Relaxed structures from a DFT study of EtNH2 adsorbed on Si0.5Ge0.5(100)-(2×1), with one H on each dimer atom

They can include metastable forms and reference structures, such as a clean host or a free molecule. Learned potentials proposed many of the starting structures, and made any amorphous part.

A slab (C2Ge28H31NSi28), relaxed in r2SCAN+rVV10 with the first 32 atoms held:
90
Lattice="11.0667 0 0 0 11.0667 0 0 0 32" pbc="T T F"
H 3.598 0.842 5.015
H 9.121 0.841 5.006
H 4.704 1.916 5.021
H 10.257 1.954 5.036
H 0.807 3.582 5.037
H 6.372 3.599 5.017
H 1.93 4.685 5.029
H 7.483 4.721 5.046
H 9.133 6.326 5.044
H 3.584 6.371 5
H 4.724 7.489 5.036
H 10.237 7.505 5.044
H 0.831 9.102 5.049
H 6.342 9.119 5.042
H 1.928 10.234 5.017
H 7.467 10.225 5.018
Ge 2.767 0 5.959
Ge 8.3 0 5.959
Si 0 2.767 5.959
Ge 5.533 2.767 5.959
Ge 2.767 5.533 5.959
Si 8.3 5.533 5.959
Si 0 8.3 5.959
Si 5.533 8.3 5.959
Si 1.383 1.383 7.343
Ge 6.917 1.383 7.343
Si 4.15 4.15 7.343
Ge 9.683 4.15 7.343
Si 1.383 6.917 7.343
Si 6.917 6.917 7.343
Ge 4.15 9.683 7.343
Ge 9.683 9.683 7.343
Si 2.726 2.807 8.675
Si 0.052 5.513 8.703
Ge 5.532 5.533 8.721
Ge 2.754 8.276 8.742
Si 8.259 8.303 8.688
Si 5.549 11.048 8.714
Ge 11.065 0.044 8.76
Ge 8.331 2.741 8.787
Ge 4.12 1.387 9.986
Ge 9.668 6.901 9.985
Si 1.374 4.132 10.136
Si 6.928 4.16 10.06
Si 1.395 9.699 10.056
Si 9.716 1.399 10.226
Ge 4.158 6.914 10.223
Ge 6.904 9.665 10.167
Si 8.279 5.543 11.348
Ge 5.523 2.786 11.374
Ge 11.056 8.321 11.366
Si 2.77 11.055 11.351
Si 0.042 2.767 11.572
Ge 2.731 5.49 11.633
Si 5.533 8.302 11.637
Ge 8.338 11.06 11.629
Si 1.46 1.288 12.813
Ge 9.633 4.236 12.838
Si 6.987 6.835 12.834
Si 4.08 9.772 12.833
Ge 6.83 1.439 12.923
Ge 1.289 6.988 12.942
Si 9.779 9.613 12.904
Ge 4.225 4.086 12.98
Si 5.004 0.447 14.104
Ge 3.266 2.16 14.141
Ge 7.785 3.32 14.148
Si 6.082 5.075 14.116
Si 10.502 6.059 14.121
Ge 8.786 7.793 14.108
Ge 2.259 8.89 14.123
Si 0.504 10.601 14.063
H 5.351 0.034 15.496
H 5.803 5.492 15.516
H 10.806 5.657 15.528
H 8.363 8.154 15.541
H 0.16 11.017 15.456
H 2.828 2.46 15.587
H 8.202 2.977 15.589
H 2.153 4.68 15.571
H 2.654 8.581 15.577
N 2.713 5.481 15.844
H 2.058 6.241 15.992
H 4.205 4.465 16.882
H 4.684 6.938 16.9
C 3.421 5.199 17.096
C 4.035 6.472 17.644
H 2.771 4.749 17.86
H 3.257 7.194 17.906
H 4.622 6.271 18.541

A slab (C2Ge28H31NSi28), relaxed in r2SCAN+rVV10 with the first 32 atoms held:
90
Lattice="11.0667 0 0 0 11.0667 0 0 0 32" pbc="T T F"
H 3.598 0.842 5.015
H 9.121 0.841 5.006
H 4.704 1.916 5.021
H 10.257 1.954 5.036
H 0.807 3.582 5.037
H 6.372 3.599 5.017
H 1.93 4.685 5.029
H 7.483 4.721 5.046
H 9.133 6.326 5.044
H 3.584 6.371 5
H 4.724 7.489 5.036
H 10.237 7.505 5.044
H 0.831 9.102 5.049
H 6.342 9.119 5.042
H 1.928 10.234 5.017
H 7.467 10.225 5.018
Ge 2.767 0 5.959
Ge 8.3 0 5.959
Si 0 2.767 5.959
Ge 5.533 2.767 5.959
Ge 2.767 5.533 5.959
Si 8.3 5.533 5.959
Si 0 8.3 5.959
Si 5.533 8.3 5.959
Si 1.383 1.383 7.343
Ge 6.917 1.383 7.343
Si 4.15 4.15 7.343
Ge 9.683 4.15 7.343
Si 1.383 6.917 7.343
Si 6.917 6.917 7.343
Ge 4.15 9.683 7.343
Ge 9.683 9.683 7.343
Si 2.725 2.808 8.675
Si 0.051 5.513 8.703
Ge 5.531 5.534 8.721
Ge 2.753 8.278 8.742
Si 8.26 8.302 8.688
Si 5.549 11.047 8.714
Ge 11.065 0.044 8.76
Ge 8.332 2.741 8.786
Ge 4.119 1.387 9.985
Ge 9.671 6.903 9.987
Si 1.372 4.133 10.138
Si 6.931 4.163 10.057
Si 1.394 9.698 10.058
Si 9.717 1.4 10.227
Ge 4.156 6.915 10.222
Ge 6.906 9.665 10.167
Si 8.281 5.544 11.348
Ge 5.533 2.779 11.368
Ge 11.065 8.314 11.373
Si 2.768 11.058 11.351
Si 0.04 2.768 11.576
Ge 2.727 5.493 11.633
Si 5.532 8.302 11.633
Ge 8.343 11.058 11.629
Si 1.46 1.29 12.818
Ge 9.636 4.242 12.841
Si 6.99 6.84 12.832
Si 4.081 9.775 12.829
Ge 6.832 1.433 12.924
Si 9.78 9.607 12.904
Ge 4.224 4.075 12.96
Ge 1.289 6.978 12.962
Si 5 0.449 14.102
Ge 3.265 2.166 14.145
Ge 7.791 3.314 14.148
Si 6.087 5.068 14.101
Si 10.508 6.052 14.139
Ge 8.791 7.786 14.109
Ge 2.259 8.895 14.121
Si 0.501 10.602 14.066
H 5.352 0.03 15.492
H 5.776 5.485 15.502
H 10.777 5.649 15.544
H 8.358 8.158 15.537
H 0.161 11.013 15.461
H 2.842 2.479 15.589
H 8.197 2.982 15.594
H 3.361 6.376 15.563
H 2.671 8.6 15.576
N 2.8 5.58 15.851
H 3.455 4.821 16.009
H 0.81 4.166 16.933
H 1.327 6.628 16.882
C 2.102 5.887 17.103
C 1.471 4.63 17.668
H 2.239 3.899 17.935
H 2.761 6.337 17.859
H 0.893 4.851 18.566

A slab (C2Ge28H31NSi28), relaxed in r2SCAN+rVV10 with the first 32 atoms held:
90
Lattice="11.0667 0 0 0 11.0667 0 0 0 32" pbc="T T F"
H 3.598 0.842 5.015
H 9.121 0.841 5.006
H 4.704 1.916 5.021
H 10.257 1.954 5.036
H 0.807 3.582 5.037
H 6.372 3.599 5.017
H 1.93 4.685 5.029
H 7.483 4.721 5.046
H 9.133 6.326 5.044
H 3.584 6.371 5
H 4.724 7.489 5.036
H 10.237 7.505 5.044
H 0.831 9.102 5.049
H 6.342 9.119 5.042
H 1.928 10.234 5.017
H 7.467 10.225 5.018
Ge 2.767 0 5.959
Ge 8.3 0 5.959
Si 0 2.767 5.959
Ge 5.533 2.767 5.959
Ge 2.767 5.533 5.959
Si 8.3 5.533 5.959
Si 0 8.3 5.959
Si 5.533 8.3 5.959
Si 1.383 1.383 7.343
Ge 6.917 1.383 7.343
Si 4.15 4.15 7.343
Ge 9.683 4.15 7.343
Si 1.383 6.917 7.343
Si 6.917 6.917 7.343
Ge 4.15 9.683 7.343
Ge 9.683 9.683 7.343
Si 2.726 2.807 8.675
Si 0.054 5.512 8.703
Ge 5.533 5.533 8.721
Ge 2.754 8.275 8.742
Si 8.258 8.304 8.687
Si 5.548 11.05 8.715
Ge 11.063 0.046 8.759
Ge 8.33 2.742 8.787
Ge 4.122 1.391 9.989
Ge 9.667 6.9 9.982
Si 1.373 4.131 10.138
Si 6.927 4.16 10.062
Si 1.396 9.701 10.052
Si 9.714 1.4 10.227
Ge 4.16 6.913 10.224
Ge 6.905 9.668 10.167
Si 8.281 5.542 11.348
Si 2.77 11.056 11.347
Ge 5.517 2.796 11.382
Ge 11.049 8.329 11.359
Si 0.04 2.765 11.574
Ge 2.733 5.488 11.632
Si 5.536 8.303 11.635
Ge 8.335 11.064 11.632
Si 1.463 1.288 12.81
Ge 9.632 4.235 12.842
Si 6.99 6.835 12.831
Si 4.083 9.776 12.83
Ge 6.823 1.443 12.926
Ge 1.282 6.991 12.923
Si 9.776 9.614 12.906
Ge 4.215 4.087 13
Si 4.994 0.454 14.106
Si 6.083 5.081 14.12
Si 10.508 6.058 14.118
Ge 8.788 7.79 14.109
Ge 2.258 8.89 14.112
Si 0.503 10.602 14.061
Ge 3.251 2.167 14.153
Ge 7.783 3.321 14.155
H 5.348 0.031 15.494
H 5.812 5.522 15.517
H 10.832 5.662 15.524
H 8.364 8.152 15.541
H 0.166 11.013 15.456
H 2.794 2.438 15.59
H 8.199 2.981 15.596
H 2.653 8.568 15.565
H 1.976 5.924 15.657
N 2.856 5.504 15.938
H 3.512 6.272 16.035
H 4.457 3.609 16.979
H 1.987 4.006 17.084
C 2.693 4.829 17.229
C 4.023 4.287 17.716
H 4.736 5.099 17.883
H 2.261 5.483 18.002
H 3.904 3.748 18.657

A slab (C2Ge28H31NSi28), relaxed in r2SCAN+rVV10 with the first 32 atoms held:
90
Lattice="11.0667 0 0 0 11.0667 0 0 0 32" pbc="T T F"
H 3.598 0.842 5.015
H 9.121 0.841 5.006
H 4.704 1.916 5.021
H 10.257 1.954 5.036
H 0.807 3.582 5.037
H 6.372 3.599 5.017
H 1.93 4.685 5.029
H 7.483 4.721 5.046
H 9.133 6.326 5.044
H 3.584 6.371 5
H 4.724 7.489 5.036
H 10.237 7.505 5.044
H 0.831 9.102 5.049
H 6.342 9.119 5.042
H 1.928 10.234 5.017
H 7.467 10.225 5.018
Ge 2.767 0 5.959
Ge 8.3 0 5.959
Si 0 2.767 5.959
Ge 5.533 2.767 5.959
Ge 2.767 5.533 5.959
Si 8.3 5.533 5.959
Si 0 8.3 5.959
Si 5.533 8.3 5.959
Si 1.383 1.383 7.343
Ge 6.917 1.383 7.343
Si 4.15 4.15 7.343
Ge 9.683 4.15 7.343
Si 1.383 6.917 7.343
Si 6.917 6.917 7.343
Ge 4.15 9.683 7.343
Ge 9.683 9.683 7.343
Si 2.726 2.812 8.671
Si 0.046 5.518 8.704
Ge 5.536 5.53 8.725
Ge 2.759 8.271 8.744
Si 8.255 8.301 8.686
Si 5.544 11.05 8.714
Ge 11.061 0.047 8.757
Ge 8.331 2.742 8.789
Ge 4.123 1.4 9.986
Ge 9.649 6.894 9.992
Si 1.396 9.701 10.044
Si 1.372 4.136 10.128
Si 6.934 4.163 10.072
Si 9.714 1.397 10.227
Ge 4.166 6.91 10.232
Ge 6.897 9.66 10.16
Ge 11.047 8.329 11.349
Si 2.765 11.064 11.336
Ge 5.556 2.761 11.384
Si 8.283 5.53 11.381
Si 0.041 2.781 11.56
Ge 2.743 5.473 11.636
Ge 8.323 11.051 11.616
Si 5.546 8.296 11.651
Si 1.454 1.303 12.789
Si 4.073 9.786 12.819
Ge 6.861 1.431 12.946
Ge 9.633 4.208 12.86
Si 6.994 6.82 12.878
Ge 1.271 6.995 12.922
Si 9.76 9.609 12.886
Ge 4.256 4.045 12.983
Si 0.452 10.647 14.029
Si 5.007 0.446 14.097
Ge 3.253 2.145 14.139
Ge 7.728 3.371 14.131
Si 10.519 6.039 14.127
H 3.838 6.83 14.088
Ge 8.809 7.787 14.122
Ge 2.198 8.957 14.088
Si 5.953 5.199 14.268
N 4.414 6.599 14.897
H 4.829 7.477 15.202
H 0.126 11.048 15.43
H 5.332 0.008 15.49
H 8.212 2.952 15.541
H 10.872 5.663 15.53
H 2.812 2.469 15.578
H 8.398 8.171 15.555
H 2.564 8.684 15.561
H 6.142 5.143 15.751
H 2.522 6.295 15.794
H 3.65 4.949 15.932
C 3.567 6.038 15.981
C 4.01 6.545 17.337
H 3.883 7.628 17.405
H 5.058 6.306 17.52
H 3.414 6.086 18.125
